Relaxed structures from a DFT study of these cases:
- tricarbonyl(cycloheptatriene)molybdenum adsorbed on a full inhibitor layer of trimethoxy(propyl)silane (bound by Si(nPr)(OMe)3 + H* → SiC5H13O2* + CH4O; 2.8 per nm²) on amorphous SiO2 with 4.1 OH per nm²
- the reaction [C5H13O2Si]* + Mo(cht)(CO)3 → [C5H13O2Si]Mo(cht)(CO)2* + CO (Mo(cht)(CO)3 = tricarbonyl(cycloheptatriene)molybdenum) at a full inhibitor layer of trimethoxy(propyl)silane (bound by Si(nPr)(OMe)3 + H* → SiC5H13O2* + CH4O; 2.8 per nm²) on amorphous SiO2 with 4.1 OH per nm²
- the reaction O-H* + Mo(cht)(CO)3 → O-Mo(CO)3(cht·H)* (Mo(cht)(CO)3 = tricarbonyl(cycloheptatriene)molybdenum) at a full inhibitor layer of trimethoxy(propyl)silane (bound by Si(nPr)(OMe)3 + H* → SiC5H13O2* + CH4O; 2.8 per nm²) on amorphous SiO2 with 4.1 OH per nm²
- the reaction Mo(cht)(CO)3 → Mo(cht)(CO)2* + CO (Mo(cht)(CO)3 = tricarbonyl(cycloheptatriene)molybdenum) at a full inhibitor layer of trimethoxy(propyl)silane (bound by Si(nPr)(OMe)3 + H* → SiC5H13O2* + CH4O; 2.8 per nm²) on amorphous SiO2 with 4.1 OH per nm²
- tricarbonyl(cycloheptatriene)molybdenum adsorbed on a full inhibitor layer of trimethoxy(propyl)silane (bound by Si(nPr)(OMe)3 + H* → SiC5H13O2* + CH4O; 2.8 per nm²), less one molecule per cell, on amorphous SiO2 with 4.1 OH per nm²
- the reaction Mo(cht)(CO)3 → Mo(cht)(CO)2* + CO (Mo(cht)(CO)3 = tricarbonyl(cycloheptatriene)molybdenum) at a full inhibitor layer of trimethoxy(propyl)silane (bound by Si(nPr)(OMe)3 + H* → SiC5H13O2* + CH4O; 2.8 per nm²), less one molecule per cell, on amorphous SiO2 with 4.1 OH per nm²
- the reaction O-H* + Mo(cht)(CO)3 → O-Mo(CO)3(cht·H)* (Mo(cht)(CO)3 = tricarbonyl(cycloheptatriene)molybdenum) at a full inhibitor layer of trimethoxy(propyl)silane (bound by Si(nPr)(OMe)3 + H* → SiC5H13O2* + CH4O; 2.8 per nm²), less one molecule per cell, on amorphous SiO2 with 4.1 OH per nm²
- the reaction [C5H13O2Si]* + Mo(cht)(CO)3 → [C5H13O2Si]Mo(cht)(CO)2* + CO (Mo(cht)(CO)3 = tricarbonyl(cycloheptatriene)molybdenum) at a full inhibitor layer of trimethoxy(propyl)silane (bound by Si(nPr)(OMe)3 + H* → SiC5H13O2* + CH4O; 2.8 per nm²), less one molecule per cell, on amorphous SiO2 with 4.1 OH per nm²

They can include metastable forms and reference structures, such as a clean host or a free molecule. Learned potentials proposed many of the starting structures, and made any amorphous part.

A slab (C25H56MoO69Si32), relaxed in r2SCAN+rVV10 with the first 34 atoms held:
183
Lattice="12.0481 0 0 -0.1842 12.0409 0 0 0 30" pbc="T T F"
H 6.495 8.504 6
H 1.397 2.37 6.221
H 5.891 4.253 6.189
H 11.44 11.547 6.235
O 0.269 11.591 6.618
O 0.771 2.226 6.933
O 8.161 3.645 7.092
H 10.633 4.226 7.212
Si 6.606 3.958 7.436
Si 6.571 8.685 7.449
Si 0.771 0.764 7.654
O 7.192 10.182 7.744
H 2.94 4.14 7.884
Si 9.444 3.98 8.027
O 5.941 2.668 8.148
O 7.549 7.546 8.092
O 5.076 8.57 8.086
O 2.237 0.405 8.21
O 6.488 5.182 8.481
O 9.145 0.083 8.704
O 11.695 0.874 8.784
O 9.067 5.368 8.81
O 3.884 10.753 8.875
O 9.703 2.679 8.951
Si 7.654 6.183 8.968
Si 7.948 10.878 9.001
Si 3.326 0.06 9.346
Si 10.2 1.178 9.301
Si 4.285 9.267 9.312
O 8.806 9.659 9.647
O 2.968 8.441 9.835
O 6.863 11.426 10.101
O 5.329 9.28 10.562
O 2.308 11.819 10.685
Si 2.994 4.309 9.332
O 2.994 5.901 9.5
O 4.472 1.163 9.663
Si 5.357 2.522 9.667
O 4.355 3.739 9.986
O 1.761 3.629 10.141
O 7.316 6.462 10.523
Si 2.834 7.037 10.607
O 6.519 2.654 10.802
O 10.343 1.105 10.902
Si 9.21 9.472 11.208
O 1.401 6.806 11.346
O 10.7 10.009 11.432
O 11.724 3.281 11.609
O 4.115 7.059 11.618
Si 1.291 3.342 11.666
O 9.017 7.965 11.738
Si 7.131 11.482 11.713
O 9.038 3.177 11.78
Si 10.441 2.354 11.943
Si 4.979 8.416 11.92
O 7.927 0.878 12.029
Si 7.594 2.455 12.006
Si 7.682 7.068 11.974
Si 1.984 0.335 12.101
O 8.215 10.372 12.098
O 1.989 1.962 12.187
O 0.289 11.892 12.282
O 6.412 7.959 12.522
O 1.731 4.581 12.654
Si 11.455 10.625 12.716
Si 1.189 6.116 12.811
O 3.996 9.318 12.845
O 5.93 11.245 12.782
O 8.004 5.927 13.052
O 0.386 9.407 13.15
O 2.71 11.678 13.241
O 10.707 1.771 13.415
O 7.088 2.789 13.506
O 11.761 6.062 13.491
O 1.955 7.191 13.783
O 10.42 11.198 13.836
Si 3.332 10.345 13.912
Si 1.155 8.543 14.279
Si 5.922 11.326 14.419
Si 10.253 0.633 14.465
H 1.238 2.283 14.62
Si 8.538 5.72 14.579
H 5.068 8.125 14.625
O 8.696 0.92 14.76
O 9.241 4.275 14.781
O 9.686 6.865 14.848
O 2.288 9.53 14.849
O 6.191 0.805 14.893
Si 7.387 1.901 14.869
O 4.467 10.837 14.931
Si 11.271 6.621 14.966
H 3.91 1.95 15.079
H 11.88 3.294 15.054
O 6.976 10.349 15.156
H 5.415 3.822 15.258
O 0.008 8.027 15.288
C 0.834 2.987 15.353
H 1.476 3.867 15.374
H 3.821 4.501 15.409
H 9.534 9.349 15.387
H 8.763 3.795 15.492
O 7.36 5.84 15.664
H 4.71 6.807 15.735
C 4.977 7.86 15.674
O 11.025 0.767 15.865
C 4.537 3.828 15.909
H 7.06 6.733 15.951
C 3.925 2.444 16.05
H 4.196 8.458 16.14
O 7.381 2.829 16.157
O 11.672 5.641 16.176
O 6.23 8.05 16.333
H 2.894 2.552 16.382
C 9.581 9.636 16.435
H 9.738 10.713 16.507
O 1.104 11.785 16.45
Si 6.891 9.543 16.586
H 4.786 0.524 16.691
O 0.818 2.416 16.664
Si 0.227 0.907 16.896
H 10.415 9.122 16.91
H 2.931 10.986 16.918
C 4.558 1.514 17.053
H 5.33 5.456 17.093
O 8.385 9.275 17.125
H 10.531 3.122 17.233
C 4.92 4.458 17.202
H 2.266 7.7 17.184
H 2.258 5.083 17.287
C 1.934 11.063 17.348
H 9.564 4.564 17.545
H 1.535 10.055 17.491
H 4.821 10.205 17.712
Si 0.023 5.781 17.769
H 3.655 6.912 17.893
C 5.887 10.368 17.907
H 6.038 11.45 17.864
C 10.258 3.852 17.998
C 1.843 5.755 18.046
C 2.586 7.097 18.041
H 9.423 7.163 18.042
Mo 6.426 2.817 18.133
O 8.568 0.489 18.208
C 7.785 1.325 18.184
H 2.011 11.554 18.324
C 4.4 1.629 18.416
O 11.485 7.182 18.366
C 4.533 4.16 18.504
O 11.409 4.496 18.515
C 7.38 4.512 18.575
H 10.357 11.065 18.607
C 11.825 0.762 18.687
H 9.754 3.346 18.821
C 10.149 7.326 18.841
H 11.045 1.502 18.886
H 4.481 0.746 19.043
H 2.006 5.242 19.002
O 7.645 5.556 18.974
C 4.332 2.879 19.094
H -0.06 10.698 19.103
H 4.634 4.965 19.227
H 10.025 8.346 19.203
C 11.187 11.435 19.21
H 0.643 1.116 19.264
C 2.409 7.903 19.322
H 2.984 8.832 19.279
C 6.248 9.851 19.308
H 6.008 8.784 19.373
H 1.362 8.153 19.492
H 7.329 9.926 19.454
H 9.953 6.624 19.654
C 6.742 2.645 20.063
H 4.153 2.865 20.162
H 2.766 7.336 20.187
H 4.446 10.561 20.295
C 5.532 10.61 20.417
H 5.824 11.664 20.413
C 10.749 11.5 20.668
H 10.096 0.151 20.791
H 10.43 10.521 21.036
O 7.018 2.547 21.177
H 11.562 11.851 21.309
H 5.776 10.208 21.402

A slab (C25H56MoO69Si32), relaxed in r2SCAN+rVV10 with the first 34 atoms held:
183
Lattice="12.0481 0 0 -0.1842 12.0409 0 0 0 30" pbc="T T F"
H 6.495 8.504 6
H 1.397 2.37 6.221
H 5.891 4.253 6.189
H 11.44 11.547 6.235
O 0.269 11.591 6.618
O 0.771 2.226 6.933
O 8.161 3.645 7.092
H 10.633 4.226 7.212
Si 6.606 3.958 7.436
Si 6.571 8.685 7.449
Si 0.771 0.764 7.654
O 7.192 10.182 7.744
H 2.94 4.14 7.884
Si 9.444 3.98 8.027
O 5.941 2.668 8.148
O 7.549 7.546 8.092
O 5.076 8.57 8.086
O 2.237 0.405 8.21
O 6.488 5.182 8.481
O 9.145 0.083 8.704
O 11.695 0.874 8.784
O 9.067 5.368 8.81
O 3.884 10.753 8.875
O 9.703 2.679 8.951
Si 7.654 6.183 8.968
Si 7.948 10.878 9.001
Si 3.326 0.06 9.346
Si 10.2 1.178 9.301
Si 4.285 9.267 9.312
O 8.806 9.659 9.647
O 2.968 8.441 9.835
O 6.863 11.426 10.101
O 5.329 9.28 10.562
O 2.308 11.819 10.685
Si 2.992 4.308 9.332
O 2.992 5.901 9.497
O 4.471 1.164 9.664
Si 5.354 2.524 9.662
O 4.354 3.741 9.985
O 1.765 3.624 10.148
O 7.31 6.476 10.514
Si 2.837 7.036 10.607
O 6.528 2.665 10.779
O 10.361 1.116 10.902
Si 9.211 9.484 11.209
O 1.408 6.796 11.351
O 10.695 10.037 11.435
O 11.739 3.284 11.63
O 4.123 7.056 11.613
Si 1.307 3.338 11.677
O 9.031 7.974 11.728
Si 7.133 11.494 11.716
O 9.047 3.188 11.777
Si 10.449 2.362 11.946
Si 4.997 8.404 11.92
O 7.954 0.889 11.981
Si 7.603 2.46 11.976
Si 7.703 7.068 11.96
Si 1.996 0.33 12.109
O 8.204 10.37 12.101
O 2.004 1.956 12.197
O 0.3 11.895 12.306
O 6.428 7.943 12.527
O 1.759 4.574 12.662
Si 11.455 10.632 12.726
Si 1.204 6.104 12.818
O 5.953 11.307 12.822
O 4.032 9.305 12.863
O 8.07 5.904 12.99
O 0.374 9.403 13.154
O 2.731 11.663 13.238
O 10.695 1.778 13.424
O 7.06 2.773 13.467
O 11.782 6.027 13.508
O 1.961 7.195 13.78
O 10.419 11.2 13.848
Si 3.349 10.33 13.915
Si 1.149 8.541 14.278
Si 10.213 0.633 14.453
Si 8.563 5.705 14.53
Si 5.915 11.37 14.461
O 8.635 0.878 14.686
Si 7.363 1.901 14.831
H 1.615 2.231 14.821
O 9.285 4.276 14.757
O 9.704 6.841 14.848
H 4.784 7.822 14.751
O 2.288 9.527 14.845
O 4.475 10.821 14.944
O 6.126 0.854 14.967
H 0.143 3.229 15
Si 11.284 6.588 14.98
O 6.987 10.429 15.219
O 0.009 8.008 15.284
H 8.771 3.753 15.414
H 9.492 9.301 15.396
C 1.08 2.929 15.474
O 7.314 5.842 15.529
H 1.698 3.816 15.613
H 5.476 3.959 15.612
H 3.946 2.135 15.781
H 7.019 6.742 15.794
C 4.854 7.835 15.839
O 10.924 0.808 15.882
H 3.949 4.686 16.017
O 7.462 2.876 16.075
O 11.723 5.632 16.213
H 4.539 6.865 16.215
O 6.203 8.061 16.242
H 4.187 8.6 16.235
C 4.732 4.021 16.41
O 0.96 11.72 16.399
C 9.556 9.563 16.451
H 9.736 10.634 16.542
H 2.209 7.079 16.557
Si 6.871 9.53 16.589
H 3.014 11.824 16.577
C 4.142 2.655 16.719
O 0.835 2.351 16.756
Si 0.143 0.878 16.891
H 10.371 9.01 16.908
O 8.351 9.214 17.142
C 2.149 11.472 17.139
H 5.134 0.751 17.199
H 3.176 2.782 17.22
H 2.25 10.397 17.296
H 5.743 5.691 17.353
C 2.055 6.628 17.541
C 4.973 1.745 17.592
C 5.368 4.698 17.574
H 2.684 5.73 17.571
H 4.79 10.336 17.619
Si 0.284 6.089 17.674
C 5.836 10.269 17.942
O 8.672 0.288 18.072
C 8.132 1.299 18.088
C 8.3 4.568 18.087
O 8.863 5.561 18.134
H 6.163 11.292 18.143
H 2.144 11.973 18.115
Mo 7.052 2.983 18.18
O 11.362 7.309 18.159
H 10.843 3.523 18.335
H 3.505 7.983 18.398
C 2.505 7.603 18.637
H 1.842 8.476 18.638
H 10.52 10.819 18.629
C 11.761 0.666 18.682
O 0.315 4.87 18.744
H 10.885 1.282 18.904
C 5.324 4.422 18.932
C 5.116 1.889 18.958
H 5.658 8.402 19.023
H 0.168 10.663 19.006
C 11.335 4.009 19.182
C 5.93 9.443 19.233
C 11.332 11.283 19.191
H 0.529 1.123 19.256
H 10.001 8.178 19.395
C 10.961 7.663 19.465
H 5.314 1.017 19.573
C 5.245 3.156 19.593
H 5.619 5.235 19.589
H 6.97 9.418 19.57
H 11.785 3.243 19.812
H 10.588 4.548 19.771
H 11.691 8.336 19.925
C 7.863 2.937 19.969
H 3.177 6.096 20.038
C 2.533 6.98 20.027
H 3.993 10.027 20.015
H 10.845 6.784 20.107
H 1.542 6.65 20.342
C 5.036 9.985 20.34
H 5.338 10.998 20.622
H 5.325 3.173 20.672
C 10.988 11.274 20.676
H 2.91 7.685 20.771
H 10.093 11.872 20.865
O 8.428 2.889 20.973
H 10.799 10.264 21.045
H 5.084 9.367 21.239
H 11.799 11.703 21.27

A slab (C15H48O66Si32), relaxed in r2SCAN+rVV10 with the first 34 atoms held:
161
Lattice="12.0481 0 0 -0.1842 12.0409 0 0 0 30" pbc="T T F"
H 6.495 8.504 6
H 1.397 2.37 6.221
H 5.891 4.253 6.189
H 11.44 11.547 6.235
O 0.269 11.591 6.618
O 0.771 2.226 6.933
O 8.161 3.645 7.092
H 10.633 4.226 7.212
Si 6.606 3.958 7.436
Si 6.571 8.685 7.449
Si 0.771 0.764 7.654
O 7.192 10.182 7.744
H 2.94 4.14 7.884
Si 9.444 3.98 8.027
O 5.941 2.668 8.148
O 7.549 7.546 8.092
O 5.076 8.57 8.086
O 2.237 0.405 8.21
O 6.488 5.182 8.481
O 9.145 0.083 8.704
O 11.695 0.874 8.784
O 9.067 5.368 8.81
O 3.884 10.753 8.875
O 9.703 2.679 8.951
Si 7.654 6.183 8.968
Si 7.948 10.878 9.001
Si 3.326 0.06 9.346
Si 10.2 1.178 9.301
Si 4.285 9.267 9.312
O 8.806 9.659 9.647
O 2.968 8.441 9.835
O 6.863 11.426 10.101
O 5.329 9.28 10.562
O 2.308 11.819 10.685
Si 3.026 4.303 9.333
O 3.04 5.897 9.48
O 4.477 1.16 9.663
Si 5.371 2.509 9.667
O 4.388 3.737 9.995
O 1.804 3.617 10.152
O 7.305 6.464 10.518
Si 2.857 7.028 10.588
O 6.556 2.618 10.789
O 10.344 1.079 10.9
Si 9.203 9.466 11.211
O 1.414 6.786 11.294
O 10.682 10.021 11.455
O 11.742 3.259 11.555
O 4.128 7.055 11.609
Si 1.311 3.327 11.669
O 9.022 7.95 11.722
Si 7.116 11.464 11.72
Si 10.493 2.313 11.934
O 9.069 3.147 11.852
Si 4.976 8.419 11.929
O 7.97 0.843 12.039
Si 7.604 2.405 12.008
Si 7.664 7.091 11.959
Si 1.994 0.309 12.119
O 8.177 10.332 12.098
O 1.982 1.941 12.208
O 0.301 11.857 12.314
O 6.414 7.982 12.519
O 1.709 4.577 12.653
Si 1.175 6.121 12.762
Si 11.427 10.62 12.755
O 5.915 11.297 12.799
O 4.013 9.284 12.892
O 7.94 5.952 13.049
O 0.299 9.382 13.238
O 2.746 11.632 13.215
O 10.775 1.794 13.422
O 11.712 6.11 13.358
O 7.082 2.754 13.498
H 9.327 3.883 13.573
O 1.931 7.189 13.744
O 10.376 11.233 13.84
Si 3.339 10.321 13.947
Si 1.129 8.512 14.318
Si 5.931 11.312 14.449
Si 10.312 0.676 14.5
O 9.323 4.241 14.471
Si 8.574 5.678 14.516
O 8.779 1.039 14.85
H 3.22 1.815 14.905
Si 7.4 1.914 14.889
Si 11.27 6.536 14.89
O 9.683 6.822 14.865
O 2.272 9.507 14.862
O 6.26 0.77 14.992
H 4.393 7.471 14.956
O 4.48 10.812 14.956
O 7.006 10.285 15.083
H 1.685 2.629 15.282
O 0.03 7.895 15.329
C 2.408 1.883 15.629
O 1.813 0.595 15.744
O 7.462 5.59 15.685
H 9.756 9.807 15.738
O 11.191 0.782 15.839
O 11.678 5.387 15.939
H 6.988 6.428 15.903
C 4.728 7.598 15.987
O 6.129 7.867 16.013
H 7.283 3.818 16.078
O 7.263 2.851 16.178
H 4.156 8.406 16.448
Si 6.858 9.298 16.395
H 4.544 6.671 16.534
Si 0.481 0.28 16.633
H 2.824 2.203 16.589
O 0.185 10.696 16.742
O 8.322 8.785 16.841
C 9.521 9.554 16.771
H 10.105 2.929 16.95
H 2.167 6.132 17.027
H 10.331 8.951 17.172
H 9.373 4.466 17.434
H 2.06 10.054 17.384
H 4.961 10.477 17.417
H 9.436 10.474 17.359
H 2.183 4.45 17.498
Si -0.049 5.408 17.552
H 0.706 8.913 17.593
C 1.002 9.96 17.649
C 10.004 3.639 17.771
C 1.786 5.432 17.782
C 5.943 10.141 17.767
H 6.487 11.061 18.021
H 0.565 2.165 18.172
O 11.295 4.09 18.198
O 11.382 6.765 18.221
H 9.306 6.93 18.177
C 0.531 1.077 18.297
H 10.452 0.937 18.637
H 9.516 3.155 18.617
H 0.859 10.309 18.677
H 1.466 0.799 18.8
H 5.281 8.331 18.755
C 10.129 6.854 18.893
C 5.787 9.267 19.018
C 11.376 0.717 19.18
C 2.292 5.829 19.173
H 3.386 5.874 19.164
H 1.941 6.839 19.406
H 6.777 8.979 19.386
H 11.177 11.678 19.366
H 9.973 5.989 19.543
H 10.139 7.758 19.504
H 4.004 10.235 19.778
H 2.15 3.845 20.04
C 5.006 9.965 20.123
H 11.363 2.546 20.33
H 0.745 4.857 20.346
C 1.834 4.868 20.263
H 5.507 10.886 20.43
C 11.381 1.468 20.505
H 4.897 9.33 21.004
H 0.237 1.242 21.077
H 10.52 1.203 21.122
H 2.244 5.144 21.236

A slab (C25H56MoO69Si32), relaxed in r2SCAN+rVV10 with the first 34 atoms held:
183
Lattice="12.0481 0 0 -0.1842 12.0409 0 0 0 30" pbc="T T F"
H 6.495 8.504 6
H 1.397 2.37 6.221
H 5.891 4.253 6.189
H 11.44 11.547 6.236
O 0.269 11.591 6.618
O 0.771 2.226 6.933
O 8.161 3.645 7.092
H 10.633 4.226 7.212
Si 6.606 3.958 7.436
Si 6.571 8.685 7.449
Si 0.771 0.764 7.654
O 7.192 10.182 7.744
H 2.94 4.14 7.884
Si 9.444 3.98 8.027
O 5.941 2.668 8.148
O 7.549 7.546 8.092
O 5.076 8.57 8.086
O 2.237 0.405 8.21
O 6.488 5.182 8.481
O 9.145 0.083 8.704
O 11.695 0.874 8.784
O 9.067 5.368 8.81
O 3.884 10.753 8.875
O 9.703 2.679 8.951
Si 7.654 6.183 8.968
Si 7.948 10.878 9.001
Si 3.326 0.06 9.346
Si 10.2 1.178 9.301
Si 4.285 9.267 9.312
O 8.806 9.659 9.647
O 2.968 8.441 9.835
O 6.863 11.426 10.101
O 5.329 9.28 10.562
O 2.308 11.819 10.685
Si 3.027 4.306 9.329
O 3.051 5.901 9.468
O 4.478 1.158 9.663
Si 5.368 2.509 9.666
O 4.386 3.737 9.987
O 1.8 3.631 10.148
O 7.303 6.471 10.512
Si 2.86 7.025 10.581
O 6.553 2.617 10.79
O 10.331 1.071 10.903
Si 9.202 9.474 11.213
O 1.411 6.781 11.273
O 11.741 3.241 11.548
O 10.668 10.058 11.468
O 4.128 7.048 11.606
Si 1.311 3.327 11.663
O 9.029 7.956 11.721
Si 7.106 11.461 11.725
O 9.064 3.146 11.84
Si 10.486 2.309 11.93
Si 4.981 8.411 11.927
Si 7.601 2.412 12.007
Si 7.676 7.087 11.951
Si 1.998 0.315 12.12
O 7.947 0.844 12.068
O 8.169 10.33 12.1
O 1.997 1.949 12.197
O 0.297 11.887 12.327
O 6.418 7.963 12.518
O 1.685 4.583 12.651
Si 1.157 6.13 12.743
Si 11.408 10.662 12.771
O 5.916 11.274 12.811
O 4.014 9.273 12.886
O 7.975 5.918 13.004
O 0.274 9.416 13.245
O 2.762 11.626 13.197
O 11.691 6.125 13.328
O 10.738 1.822 13.435
O 7.091 2.782 13.503
C 4.543 4.23 13.48
H 9.396 3.811 13.629
O 1.908 7.203 13.722
Si 3.342 10.315 13.938
O 10.353 11.282 13.855
Si 1.112 8.529 14.304
Si 10.294 0.717 14.538
O 9.318 4.197 14.51
Si 8.588 5.643 14.478
Si 5.926 11.3 14.464
O 4.438 4.497 14.571
O 9.677 6.789 14.846
H 4.406 7.418 14.759
O 2.266 9.508 14.846
O 8.768 1.118 14.926
H 3.332 1.801 14.873
Si 7.363 1.929 14.887
Si 11.269 6.54 14.869
O 6.239 0.782 14.958
H 1.81 2.718 15.01
O 4.48 10.791 14.955
O 7.006 10.31 15.139
O 0.01 7.907 15.31
O 1.751 0.706 15.545
C 2.436 1.948 15.476
O 7.423 5.552 15.596
H 6.93 6.408 15.745
H 9.756 9.8 15.722
C 4.75 7.541 15.786
O 6.156 7.801 15.795
O 11.168 0.824 15.874
O 11.734 5.39 15.897
H 7.177 3.914 15.969
O 7.091 2.945 16.145
H 4.562 6.613 16.33
H 4.191 8.35 16.256
Si 6.866 9.197 16.354
H 2.748 2.288 16.468
Si 0.533 0.363 16.573
C 9.508 9.516 16.744
O 0.247 10.779 16.706
O 8.34 8.685 16.759
H 10.292 2.791 17.103
H 2.079 6.377 17.087
H 10.331 8.936 17.15
H 2.16 10.229 17.34
H 9.358 10.416 17.348
O 4.215 0.28 17.49
H 9.463 4.321 17.451
Si 11.934 5.509 17.523
H 0.879 8.992 17.461
H 4.898 10.139 17.466
C 1.107 10.052 17.58
C 5.04 1.074 17.718
H 4.299 4.904 17.675
H 6.557 5.602 17.746
H 2.169 4.786 17.811
C 5.885 9.8 17.792
C 10.147 3.568 17.856
C 1.677 5.762 17.903
O 11.004 6.782 17.944
H 0.754 2.267 18.076
C 0.745 1.18 18.214
Mo 6.206 2.5 18.248
O 11.407 4.139 18.221
H 6.372 10.693 18.193
C 4.912 4.457 18.447
C 7.549 1.103 18.538
C 6.258 4.934 18.546
H 5.287 7.838 18.511
H 1.74 0.91 18.593
H 0.929 10.333 18.623
H 9.696 3.131 18.746
O 8.29 0.256 18.833
H 10.723 1.003 18.813
H 3.296 3.166 18.905
C 5.742 8.754 18.906
H 9.36 7.441 18.959
C 11.711 0.818 19.239
C 4.314 3.418 19.188
H 8.223 5.02 19.24
C 10.347 7.027 19.175
C 2.007 6.404 19.256
H 3.088 6.566 19.326
H 1.546 7.397 19.302
H 6.732 8.461 19.27
C 7.249 4.586 19.426
H 11.554 11.784 19.448
H 3.894 9.542 19.718
H 10.233 6.109 19.759
H 10.915 7.751 19.767
C 4.918 2.529 20.115
C 4.896 9.271 20.064
H 11.803 2.671 20.35
H 4.316 1.672 20.399
H 2.011 4.583 20.435
H 0.465 5.419 20.436
C 1.547 5.572 20.446
C 11.86 1.597 20.54
C 6.277 2.558 20.489
H 5.345 10.167 20.5
C 7.062 3.834 20.713
H 4.791 8.523 20.853
H 0.779 1.394 21.009
H 6.606 1.702 21.07
H 8.045 3.571 21.107
H 11.078 1.331 21.257
H 1.809 6.053 21.389
H 6.579 4.468 21.472

A slab (C24H56MoO68Si32), relaxed in r2SCAN+rVV10 with the first 34 atoms held:
181
Lattice="12.0481 0 0 -0.1842 12.0409 0 0 0 30" pbc="T T F"
H 6.495 8.504 6
H 1.397 2.37 6.221
H 5.891 4.253 6.189
H 11.44 11.547 6.236
O 0.269 11.591 6.618
O 0.771 2.226 6.933
O 8.161 3.645 7.092
H 10.633 4.226 7.212
Si 6.606 3.958 7.436
Si 6.571 8.685 7.449
Si 0.771 0.764 7.654
O 7.192 10.182 7.744
H 2.94 4.14 7.884
Si 9.444 3.98 8.027
O 5.941 2.668 8.148
O 7.549 7.546 8.092
O 5.076 8.57 8.086
O 2.237 0.405 8.21
O 6.488 5.182 8.481
O 9.145 0.083 8.704
O 11.695 0.874 8.784
O 9.067 5.368 8.81
O 3.884 10.753 8.875
O 9.703 2.679 8.951
Si 7.654 6.183 8.968
Si 7.948 10.878 9.001
Si 3.326 0.06 9.346
Si 10.2 1.178 9.301
Si 4.285 9.267 9.312
O 8.806 9.659 9.647
O 2.968 8.441 9.835
O 6.863 11.426 10.101
O 5.329 9.28 10.562
O 2.308 11.819 10.685
Si 3.025 4.304 9.33
O 3.05 5.899 9.468
O 4.479 1.158 9.662
Si 5.368 2.509 9.665
O 4.384 3.735 9.996
O 1.798 3.627 10.147
O 7.306 6.468 10.514
Si 2.861 7.025 10.581
O 6.554 2.619 10.788
O 10.334 1.075 10.903
Si 9.204 9.474 11.212
O 1.414 6.779 11.276
O 10.671 10.056 11.466
O 11.744 3.247 11.557
O 4.133 7.046 11.602
Si 1.315 3.326 11.666
O 9.031 7.956 11.721
Si 7.107 11.459 11.725
O 9.064 3.144 11.847
Si 10.489 2.31 11.933
Si 4.982 8.41 11.925
Si 7.599 2.411 12.008
Si 7.679 7.087 11.953
Si 1.998 0.312 12.122
O 7.946 0.844 12.066
O 8.171 10.33 12.099
O 1.997 1.945 12.196
O 0.298 11.881 12.33
O 6.421 7.965 12.516
O 1.71 4.58 12.647
Si 1.172 6.123 12.746
Si 11.406 10.657 12.773
O 5.918 11.27 12.812
O 4.012 9.271 12.882
O 7.98 5.924 13.012
O 2.763 11.625 13.198
O 11.708 6.107 13.338
O 0.267 9.41 13.252
O 10.744 1.817 13.435
O 7.071 2.784 13.497
H 9.386 3.808 13.614
O 1.916 7.204 13.721
Si 3.342 10.313 13.936
O 10.347 11.278 13.851
Si 1.114 8.525 14.305
Si 10.285 0.714 14.534
O 9.323 4.188 14.499
Si 8.597 5.637 14.481
Si 5.925 11.296 14.465
H 4.449 7.398 14.675
H 3.23 1.923 14.835
O 2.267 9.507 14.846
O 8.759 1.122 14.91
Si 7.351 1.931 14.879
Si 11.282 6.527 14.877
O 9.691 6.777 14.853
O 6.235 0.777 14.958
O 4.48 10.783 14.954
H 1.677 2.759 15.082
O 7.001 10.303 15.143
O 0.022 7.896 15.315
O 1.735 0.729 15.549
C 2.36 2.005 15.488
O 7.44 5.543 15.608
C 4.772 7.473 15.713
H 9.723 9.769 15.697
H 6.951 6.401 15.755
O 6.166 7.779 15.768
O 11.152 0.814 15.877
O 11.748 5.379 15.908
H 7.181 3.912 15.971
O 7.086 2.942 16.142
H 4.608 6.508 16.199
H 4.175 8.233 16.22
Si 6.844 9.182 16.349
H 2.705 2.323 16.476
Si 0.52 0.358 16.572
C 9.495 9.501 16.728
O 0.253 10.772 16.69
O 8.316 8.688 16.783
H 10.321 2.808 17.052
H 2.095 6.36 17.119
H 10.319 8.914 17.123
H 2.16 10.224 17.341
H 9.371 10.411 17.323
H 9.466 4.314 17.439
H 4.834 10.079 17.424
O 4.204 0.296 17.47
Si 11.941 5.5 17.535
H 0.878 8.988 17.456
C 1.106 10.048 17.573
C 5.036 1.079 17.707
C 10.155 3.557 17.827
H 2.173 4.767 17.843
H 4.339 4.934 17.755
H 6.613 5.591 17.805
C 5.82 9.758 17.77
C 1.683 5.744 17.929
O 11.018 6.78 17.95
H 0.726 2.252 18.09
C 0.719 1.163 18.221
O 11.401 4.134 18.23
H 6.281 10.659 18.185
Mo 6.224 2.481 18.251
C 7.546 1.056 18.494
C 4.959 4.454 18.502
H 5.242 7.783 18.468
H 1.712 0.896 18.606
C 6.313 4.911 18.595
H 0.92 10.333 18.614
H 9.698 3.084 18.697
O 8.267 0.181 18.759
H 10.693 0.971 18.8
C 5.676 8.704 18.875
H 3.329 3.18 18.955
H 9.373 7.448 18.959
C 11.678 0.793 19.236
C 4.355 3.41 19.23
C 10.361 7.038 19.178
H 8.285 4.956 19.272
C 1.999 6.385 19.286
H 1.538 7.379 19.328
H 6.665 8.424 19.253
H 3.079 6.548 19.369
H 11.526 11.759 19.445
C 7.307 4.532 19.458
H 3.804 9.455 19.664
H 10.25 6.126 19.773
H 10.929 7.769 19.761
C 4.805 9.2 20.023
C 4.955 2.494 20.132
H 11.748 2.646 20.347
H 4.343 1.644 20.411
H 0.445 5.397 20.449
C 11.809 1.572 20.539
C 6.319 2.495 20.489
H 1.992 4.565 20.466
C 1.527 5.553 20.471
H 5.232 10.101 20.47
C 7.123 3.756 20.732
H 4.702 8.446 20.807
H 0.725 1.376 21.017
H 6.643 1.623 21.049
H 8.107 3.471 21.109
H 11.022 1.303 21.247
H 1.777 6.035 21.417
H 6.657 4.38 21.509
